Relaxed structures from a DFT study of the Ge vacancy at the 30° Shockley partial in Ge (Fd-3m)

They can include metastable forms and reference structures, such as a clean host or a free molecule. Learned potentials proposed many of the starting structures, and made any amorphous part.

The defect in the dipole's cell (Ge575, charge -2), relaxed in r2SCAN:
575
Lattice="21.4749 -19.7064 0.976 20.3655 19.7064 -0.8394 0 0 16.0607" pbc="T T T"
Ge 12.508 9.43 -0.338
Ge 28.779 10.234 -0.28
Ge 17.227 6.149 -0.162
Ge 26.506 6.951 -0.176
Ge 19.524 9.42 -0.153
Ge 26.476 9.401 -0.192
Ge 14.839 10.272 -0.237
Ge 14.848 12.757 -0.239
Ge 17.197 13.541 -0.15
Ge 17.285 3.689 -0.086
Ge 24.261 3.677 -0.06
Ge 24.199 6.132 -0.123
Ge 19.551 6.96 -0.129
Ge 21.847 10.232 -0.145
Ge 21.848 12.691 -0.123
Ge 24.166 13.508 -0.146
Ge 17.244 16.006 -0.09
Ge 24.2 15.966 -0.085
Ge 21.955 2.859 -0.037
Ge 19.592 16.817 -0.048
Ge 19.759 -0.413 0.098
Ge 15.205 0.405 0.08
Ge 22.062 0.403 0.081
Ge 19.893 -2.87 0.2
Ge 12.939 -0.432 0.156
Ge 12.97 -2.904 0.287
Ge 26.884 -2.869 0.281
Ge 29.321 -6.953 0.435
Ge 10.747 -6.309 0.458
Ge 31.652 -6.088 0.54
Ge 10.74 -3.901 0.457
Ge 31.639 -3.6 0.458
Ge 8.411 -7.039 0.582
Ge 6.139 -2.904 0.698
Ge 34 -2.801 0.838
Ge 6.203 -0.416 0.872
Ge 3.947 0.425 0.962
Ge 41.223 -0.413 1.056
Ge 38.912 0.427 1.079
Ge 34.182 -0.337 1.229
Ge 4.231 2.883 1.192
Ge 6.601 3.685 1.278
Ge 6.646 6.152 1.367
Ge 34.536 3.767 1.469
Ge 34.57 6.203 1.527
Ge 8.995 6.939 1.583
Ge 11.343 10.271 1.646
Ge 32.223 3.007 1.719
Ge 13.712 6.14 1.749
Ge 29.965 6.997 1.681
Ge 29.944 9.436 1.704
Ge 9.6 -0.657 1.793
Ge 11.437 2.81 1.755
Ge 13.758 3.673 1.836
Ge 27.674 6.142 1.825
Ge 16.039 6.973 1.823
Ge 16.02 9.442 1.788
Ge 18.353 10.248 1.846
Ge 25.318 10.219 1.825
Ge 25.312 12.67 1.844
Ge 18.467 2.866 1.949
Ge 27.728 3.687 1.877
Ge 20.719 6.137 1.891
Ge 23.035 6.95 1.885
Ge 23.004 9.406 1.862
Ge 18.36 12.713 1.863
Ge 20.691 13.522 1.888
Ge 23.065 16.805 1.943
Ge 25.431 2.861 1.955
Ge 20.782 3.679 1.959
Ge 20.738 15.983 1.952
Ge 16.297 -0.418 2.142
Ge 23.249 -0.416 2.096
Ge 30.041 -0.391 2.058
Ge 11.75 0.381 2.135
Ge 18.599 0.41 2.105
Ge 25.544 0.403 2.066
Ge 18.739 -16.816 2.163
Ge 21.069 -15.992 2.152
Ge 21.129 -13.532 2.235
Ge 21.069 -3.689 2.221
Ge 16.424 -2.875 2.23
Ge 23.38 -2.873 2.23
Ge 16.513 -12.692 2.292
Ge 23.456 -12.712 2.258
Ge 16.52 -10.242 2.326
Ge 23.476 -10.249 2.295
Ge 18.83 -9.421 2.289
Ge 25.805 -9.434 2.346
Ge 18.81 -6.966 2.281
Ge 25.795 -6.97 2.33
Ge 14.171 -6.167 2.345
Ge 21.122 -6.147 2.273
Ge 14.13 -3.712 2.293
Ge 28.084 -3.679 2.333
Ge 28.122 -6.145 2.414
Ge 9.58 -3.015 2.431
Ge 30.404 -2.815 2.41
Ge 32.197 0.646 2.358
Ge 30.49 -10.281 2.515
Ge 11.895 -9.468 2.452
Ge 11.881 -7.028 2.478
Ge 32.833 -6.951 2.573
Ge 7.257 -6.23 2.612
Ge 7.275 -3.789 2.652
Ge 35.178 -6.146 2.757
Ge 35.217 -3.677 2.818
Ge 7.575 0.37 2.798
Ge 37.588 -2.886 2.917
Ge 2.809 -0.427 2.948
Ge 0.517 0.419 2.988
Ge 37.86 -0.424 3.112
Ge 35.603 0.422 3.154
Ge 7.801 2.819 3.268
Ge 35.686 2.898 3.415
Ge 10.176 6.079 3.626
Ge 33.425 7.01 3.56
Ge 10.173 3.582 3.687
Ge 31.105 3.877 3.719
Ge 31.09 6.283 3.708
Ge 12.511 6.939 3.73
Ge 12.512 9.424 3.681
Ge 28.794 10.223 3.746
Ge 26.517 6.957 3.842
Ge 26.481 9.409 3.826
Ge 14.848 10.247 3.79
Ge 14.866 12.718 3.801
Ge 14.955 2.857 3.891
Ge 28.874 2.884 3.896
Ge 17.277 3.687 3.932
Ge 24.208 6.134 3.895
Ge 17.218 6.151 3.854
Ge 19.544 6.96 3.887
Ge 19.52 9.422 3.86
Ge 21.844 10.235 3.87
Ge 21.85 12.696 3.889
Ge 17.206 13.525 3.879
Ge 24.173 13.511 3.866
Ge 17.259 15.987 3.948
Ge 24.215 15.971 3.924
Ge 21.963 2.862 3.982
Ge 24.27 3.677 3.961
Ge 19.599 16.809 3.979
Ge 19.802 -0.41 4.112
Ge 26.646 -0.412 4.127
Ge 15.081 0.403 4.129
Ge 22.102 0.407 4.102
Ge 28.914 0.414 4.068
Ge 22.21 -16.818 4.15
Ge 17.625 -15.977 4.202
Ge 24.553 -15.991 4.182
Ge 17.596 -3.694 4.239
Ge 19.898 -2.867 4.217
Ge 12.771 -0.456 4.235
Ge 17.664 -13.521 4.279
Ge 24.615 -13.529 4.268
Ge 19.98 -12.703 4.255
Ge 26.956 -12.717 4.339
Ge 19.99 -10.244 4.292
Ge 15.363 -9.424 4.345
Ge 22.31 -9.426 4.299
Ge 15.344 -6.974 4.341
Ge 22.292 -6.967 4.29
Ge 24.613 -6.153 4.322
Ge 17.649 -6.149 4.29
Ge 24.564 -3.694 4.261
Ge 12.971 -2.904 4.309
Ge 26.88 -2.863 4.305
Ge 13.064 -10.267 4.431
Ge 26.983 -10.246 4.368
Ge 29.331 -6.947 4.446
Ge 29.323 -9.431 4.492
Ge 10.698 -6.178 4.483
Ge 31.669 -6.09 4.543
Ge 10.682 -3.714 4.49
Ge 31.676 -3.595 4.48
Ge 8.407 -7.034 4.606
Ge 6.178 -2.934 4.704
Ge 34.072 -2.852 4.835
Ge 6.388 -0.465 4.814
Ge 4.083 0.404 4.92
Ge 32.307 0.634 4.921
Ge 41.226 -0.424 5.129
Ge 34.459 -0.416 5.153
Ge 38.947 0.421 5.18
Ge 4.25 2.873 5.194
Ge 6.613 3.676 5.271
Ge 6.655 6.147 5.371
Ge 34.587 3.777 5.458
Ge 34.589 6.212 5.539
Ge 32.299 2.978 5.624
Ge 9.001 6.939 5.591
Ge 11.342 10.276 5.658
Ge 11.405 2.791 5.785
Ge 13.701 6.126 5.771
Ge 16.032 6.959 5.847
Ge 29.97 6.991 5.77
Ge 16.02 9.428 5.816
Ge 29.948 9.433 5.753
Ge 25.316 10.218 5.843
Ge 13.74 3.654 5.858
Ge 27.731 3.69 5.913
Ge 20.721 6.14 5.905
Ge 27.673 6.144 5.852
Ge 23.037 6.95 5.899
Ge 23.002 9.406 5.877
Ge 18.354 10.237 5.866
Ge 18.369 12.699 5.886
Ge 25.304 12.668 5.866
Ge 20.698 13.518 5.906
Ge 30.287 -0.356 5.995
Ge 18.471 2.869 5.962
Ge 25.435 2.861 5.985
Ge 20.785 3.683 5.975
Ge 20.748 15.978 5.971
Ge 23.077 16.805 5.955
Ge 16.331 -0.418 6.111
Ge 23.252 -0.414 6.147
Ge 18.623 0.414 6.095
Ge 25.553 0.406 6.147
Ge 18.752 -16.813 6.19
Ge 21.077 -15.983 6.176
Ge 21.071 -3.687 6.238
Ge 16.427 -2.875 6.238
Ge 21.131 -13.523 6.255
Ge 16.529 -12.684 6.305
Ge 23.458 -12.702 6.276
Ge 16.524 -10.235 6.342
Ge 23.48 -10.239 6.311
Ge 18.835 -9.417 6.306
Ge 18.812 -6.963 6.3
Ge 25.808 -6.957 6.345
Ge 21.124 -6.144 6.292
Ge 14.135 -3.715 6.314
Ge 28.109 -3.657 6.348
Ge 23.384 -2.871 6.251
Ge 11.574 0.355 6.258
Ge 11.896 -9.468 6.444
Ge 25.812 -9.423 6.364
Ge 11.884 -7.031 6.443
Ge 14.177 -6.17 6.354
Ge 28.14 -6.13 6.425
Ge 30.444 -2.799 6.42
Ge 30.491 -10.28 6.528
Ge 32.83 -6.942 6.595
Ge 7.247 -6.235 6.639
Ge 9.545 -3.003 6.58
Ge 7.25 -3.795 6.703
Ge 35.18 -6.161 6.779
Ge 35.229 -3.697 6.85
Ge 37.586 -2.883 6.942
Ge 2.891 -0.426 6.918
Ge 7.383 0.409 6.92
Ge 0.607 0.418 6.978
Ge 37.774 -0.412 7.175
Ge 35.495 0.465 7.217
Ge 9.523 -0.649 7.253
Ge 7.761 2.842 7.3
Ge 35.668 2.925 7.448
Ge 10.165 6.084 7.645
Ge 33.438 7.006 7.579
Ge 10.152 3.589 7.708
Ge 31.161 6.119 7.73
Ge 12.503 6.943 7.745
Ge 12.507 9.429 7.697
Ge 31.209 3.644 7.76
Ge 26.477 9.4 7.842
Ge 28.782 10.228 7.771
Ge 14.845 10.251 7.812
Ge 14.862 12.726 7.831
Ge 14.968 2.855 7.903
Ge 28.904 2.88 7.922
Ge 17.283 3.691 7.947
Ge 24.202 6.132 7.913
Ge 17.225 6.152 7.872
Ge 26.511 6.949 7.866
Ge 19.549 6.962 7.904
Ge 19.522 9.422 7.881
Ge 21.845 10.234 7.888
Ge 21.846 12.693 7.911
Ge 17.208 13.524 7.893
Ge 24.164 13.51 7.887
Ge 24.198 15.968 7.949
Ge 21.961 2.86 7.999
Ge 24.269 3.676 7.985
Ge 17.261 15.985 7.969
Ge 19.606 16.811 7.995
Ge 19.769 -0.411 8.138
Ge 26.833 -0.404 8.131
Ge 15.199 0.405 8.112
Ge 22.077 0.405 8.135
Ge 29.167 0.44 8.079
Ge 22.234 -16.817 8.161
Ge 17.623 -15.979 8.224
Ge 24.572 -15.99 8.187
Ge 19.895 -2.867 8.233
Ge 12.933 -0.431 8.187
Ge 17.664 -13.52 8.3
Ge 24.625 -13.528 8.276
Ge 19.98 -12.7 8.274
Ge 26.965 -12.721 8.349
Ge 19.995 -10.241 8.309
Ge 22.315 -9.421 8.316
Ge 22.302 -6.96 8.304
Ge 17.64 -6.147 8.307
Ge 24.625 -6.143 8.337
Ge 17.591 -3.69 8.255
Ge 24.581 -3.681 8.275
Ge 12.967 -2.903 8.318
Ge 26.907 -2.862 8.326
Ge 13.05 -10.253 8.447
Ge 26.988 -10.248 8.382
Ge 15.36 -9.43 8.363
Ge 15.334 -6.979 8.359
Ge 29.324 -9.428 8.506
Ge 29.33 -6.941 8.465
Ge 10.745 -6.306 8.49
Ge 10.737 -3.899 8.488
Ge 31.672 -3.572 8.515
Ge 8.411 -7.042 8.622
Ge 31.663 -6.073 8.564
Ge 6.136 -2.901 8.73
Ge 34.067 -2.834 8.844
Ge 6.195 -0.413 8.903
Ge 3.937 0.426 8.995
Ge 41.291 -0.423 9.114
Ge 34.381 -0.396 9.213
Ge 39.009 0.421 9.163
Ge 4.228 2.884 9.224
Ge 6.598 3.685 9.307
Ge 6.645 6.153 9.398
Ge 34.581 3.761 9.517
Ge 34.588 6.2 9.564
Ge 8.994 6.941 9.611
Ge 29.957 9.404 9.746
Ge 11.339 10.281 9.674
Ge 9.594 -0.655 9.821
Ge 11.435 2.81 9.785
Ge 32.319 2.901 9.83
Ge 13.711 6.14 9.78
Ge 29.994 6.951 9.753
Ge 16.021 9.436 9.835
Ge 13.755 3.673 9.867
Ge 27.754 3.682 9.946
Ge 20.718 6.138 9.922
Ge 27.687 6.134 9.861
Ge 16.038 6.969 9.862
Ge 23.034 6.951 9.917
Ge 23.004 9.407 9.893
Ge 18.353 10.245 9.884
Ge 25.318 10.219 9.857
Ge 18.362 12.708 9.908
Ge 25.311 12.67 9.875
Ge 20.692 13.52 9.927
Ge 18.466 2.866 9.979
Ge 25.455 2.856 9.993
Ge 20.782 3.68 9.99
Ge 20.741 15.979 9.996
Ge 23.066 16.805 9.981
Ge 23.312 -0.409 10.133
Ge 18.593 0.41 10.135
Ge 25.635 0.403 10.134
Ge 18.767 -16.812 10.204
Ge 21.088 -15.986 10.185
Ge 21.081 -3.683 10.249
Ge 16.292 -0.419 10.171
Ge 30.22 -0.363 10.225
Ge 11.745 0.382 10.166
Ge 21.138 -13.526 10.269
Ge 16.527 -12.689 10.328
Ge 23.463 -12.707 10.288
Ge 23.481 -10.244 10.326
Ge 18.836 -9.416 10.32
Ge 18.817 -6.962 10.31
Ge 21.13 -6.141 10.304
Ge 14.129 -3.714 10.323
Ge 16.422 -2.876 10.26
Ge 23.397 -2.867 10.264
Ge 16.526 -10.239 10.358
Ge 25.809 -9.429 10.377
Ge 25.802 -6.964 10.362
Ge 14.171 -6.169 10.377
Ge 28.129 -6.14 10.446
Ge 28.103 -3.672 10.373
Ge 30.488 -10.277 10.546
Ge 11.895 -9.467 10.487
Ge 11.879 -7.028 10.508
Ge 9.578 -3.012 10.462
Ge 30.424 -2.817 10.474
Ge 32.486 0.515 10.474
Ge 32.823 -6.935 10.615
Ge 7.255 -6.226 10.644
Ge 7.274 -3.785 10.683
Ge 35.166 -6.128 10.803
Ge 7.571 0.373 10.828
Ge 35.183 -3.649 10.886
Ge 37.576 -2.886 10.956
Ge 2.82 -0.427 10.998
Ge 0.533 0.416 11.051
Ge 37.908 -0.436 11.173
Ge 35.666 0.423 11.195
Ge 7.798 2.822 11.298
Ge 35.717 2.904 11.469
Ge 33.432 7 11.596
Ge 10.171 3.584 11.717
Ge 10.174 6.082 11.656
Ge 12.507 9.431 11.711
Ge 31.135 6.169 11.763
Ge 12.509 6.944 11.759
Ge 28.796 10.219 11.771
Ge 14.84 10.261 11.827
Ge 14.85 12.741 11.844
Ge 14.953 2.856 11.92
Ge 28.926 2.868 11.948
Ge 31.213 3.734 11.866
Ge 17.218 6.146 11.887
Ge 24.211 6.131 11.921
Ge 19.543 6.959 11.919
Ge 26.52 6.953 11.873
Ge 19.522 9.419 11.894
Ge 26.483 9.405 11.853
Ge 21.845 10.234 11.902
Ge 21.853 12.694 11.923
Ge 17.196 13.533 11.916
Ge 24.175 13.51 11.898
Ge 21.967 2.861 12.007
Ge 17.276 3.683 11.962
Ge 24.275 3.675 11.99
Ge 17.239 15.997 11.991
Ge 24.219 15.97 11.958
Ge 19.585 16.81 12.016
Ge 19.807 -0.411 12.13
Ge 22.11 0.406 12.117
Ge 22.212 -16.818 12.189
Ge 17.641 -15.966 12.235
Ge 24.553 -15.991 12.217
Ge 19.902 -2.868 12.244
Ge 26.799 -0.393 12.191
Ge 15.077 0.402 12.158
Ge 17.678 -13.514 12.315
Ge 24.614 -13.53 12.301
Ge 19.989 -12.695 12.287
Ge 19.997 -10.237 12.323
Ge 22.315 -9.419 12.33
Ge 22.301 -6.96 12.32
Ge 17.65 -6.15 12.319
Ge 17.598 -3.695 12.267
Ge 24.587 -3.682 12.292
Ge 12.97 -2.905 12.34
Ge 12.768 -0.457 12.264
Ge 29.112 0.426 12.269
Ge 26.953 -12.719 12.37
Ge 26.978 -10.25 12.401
Ge 15.364 -9.428 12.377
Ge 15.345 -6.977 12.37
Ge 24.623 -6.144 12.355
Ge 26.908 -2.854 12.353
Ge 13.065 -10.276 12.458
Ge 29.315 -9.435 12.523
Ge 29.316 -6.956 12.485
Ge 10.698 -6.178 12.513
Ge 10.682 -3.714 12.519
Ge 8.408 -7.037 12.632
Ge 31.64 -6.088 12.583
Ge 31.619 -3.603 12.564
Ge 6.181 -2.931 12.736
Ge 33.935 -2.683 12.807
Ge 33.889 -0.109 12.82
Ge 6.394 -0.463 12.851
Ge 4.091 0.405 12.962
Ge 41.211 -0.425 13.187
Ge 38.924 0.423 13.246
Ge 4.251 2.875 13.229
Ge 6.613 3.677 13.304
Ge 6.654 6.148 13.402
Ge 34.474 3.752 13.473
Ge 34.591 6.186 13.564
Ge 9 6.941 13.622
Ge 32.331 2.513 13.709
Ge 11.34 10.282 13.689
Ge 11.406 2.792 13.815
Ge 13.7 6.128 13.8
Ge 29.975 6.978 13.776
Ge 16.019 9.43 13.843
Ge 29.95 9.42 13.769
Ge 13.74 3.655 13.887
Ge 27.739 3.683 13.942
Ge 20.721 6.138 13.933
Ge 27.676 6.136 13.877
Ge 23.037 6.949 13.925
Ge 16.032 6.96 13.876
Ge 23.003 9.404 13.905
Ge 18.353 10.239 13.896
Ge 25.317 10.216 13.87
Ge 18.366 12.703 13.915
Ge 25.307 12.666 13.894
Ge 20.697 13.518 13.937
Ge 18.471 2.866 13.989
Ge 25.441 2.86 14.008
Ge 20.784 3.68 13.999
Ge 20.747 15.979 14
Ge 23.077 16.804 13.985
Ge 16.331 -0.42 14.136
Ge 18.622 0.41 14.114
Ge 25.549 0.403 14.143
Ge 18.744 -16.811 14.228
Ge 21.07 -15.986 14.213
Ge 23.252 -0.416 14.155
Ge 30.675 -0.197 14.197
Ge 21.127 -13.527 14.289
Ge 16.521 -12.687 14.335
Ge 23.451 -12.707 14.309
Ge 23.475 -10.247 14.342
Ge 18.835 -9.416 14.336
Ge 18.813 -6.962 14.33
Ge 21.125 -6.144 14.321
Ge 14.136 -3.717 14.343
Ge 21.075 -3.687 14.266
Ge 16.428 -2.877 14.266
Ge 23.387 -2.871 14.276
Ge 11.577 0.355 14.289
Ge 16.526 -10.238 14.373
Ge 25.802 -9.432 14.396
Ge 25.801 -6.969 14.378
Ge 14.177 -6.172 14.383
Ge 28.124 -3.669 14.388
Ge 11.896 -9.473 14.471
Ge 11.885 -7.035 14.471
Ge 28.124 -6.136 14.463
Ge 30.408 -2.701 14.49
Ge 30.489 -10.278 14.559
Ge 32.815 -6.936 14.622
Ge 9.548 -3.003 14.611
Ge 7.248 -6.233 14.663
Ge 7.253 -3.795 14.73
Ge 35.138 -6.072 14.786
Ge 35.148 -3.565 14.838
Ge 37.531 -2.845 14.96
Ge 2.89 -0.427 14.955
Ge 0.604 0.417 15.017
Ge 7.393 0.409 14.952
Ge 37.559 -0.365 15.15
Ge 35.167 0.499 15.132
Ge 9.53 -0.65 15.286
Ge 7.764 2.844 15.332
Ge 35.604 2.925 15.458
Ge 33.422 6.995 15.593
Ge 10.155 3.591 15.738
Ge 31.195 3.652 15.665
Ge 10.166 6.087 15.675
Ge 31.138 6.117 15.743
Ge 12.505 6.945 15.775
Ge 14.97 2.855 15.932
Ge 28.901 2.85 15.945
Ge 29.052 0.385 15.99
Ge 22.23 -16.818 16.194
Ge 24.568 -15.992 16.221
Ge 26.749 -0.413 16.15
Ge 17.577 -15.992 16.251
Ge 17.648 -13.532 16.326
Ge 24.622 -13.53 16.308
Ge 19.967 -12.708 16.304
Ge 19.987 -10.248 16.339
Ge 22.306 -9.429 16.346
Ge 22.294 -6.969 16.336
Ge 17.638 -6.149 16.336
Ge 17.589 -3.692 16.284
Ge 24.568 -3.693 16.307
Ge 26.962 -12.725 16.381
Ge 26.983 -10.254 16.412
Ge 15.356 -9.433 16.391
Ge 15.333 -6.982 16.389
Ge 24.614 -6.153 16.366
Ge 13.048 -10.262 16.473
Ge 29.318 -9.435 16.54
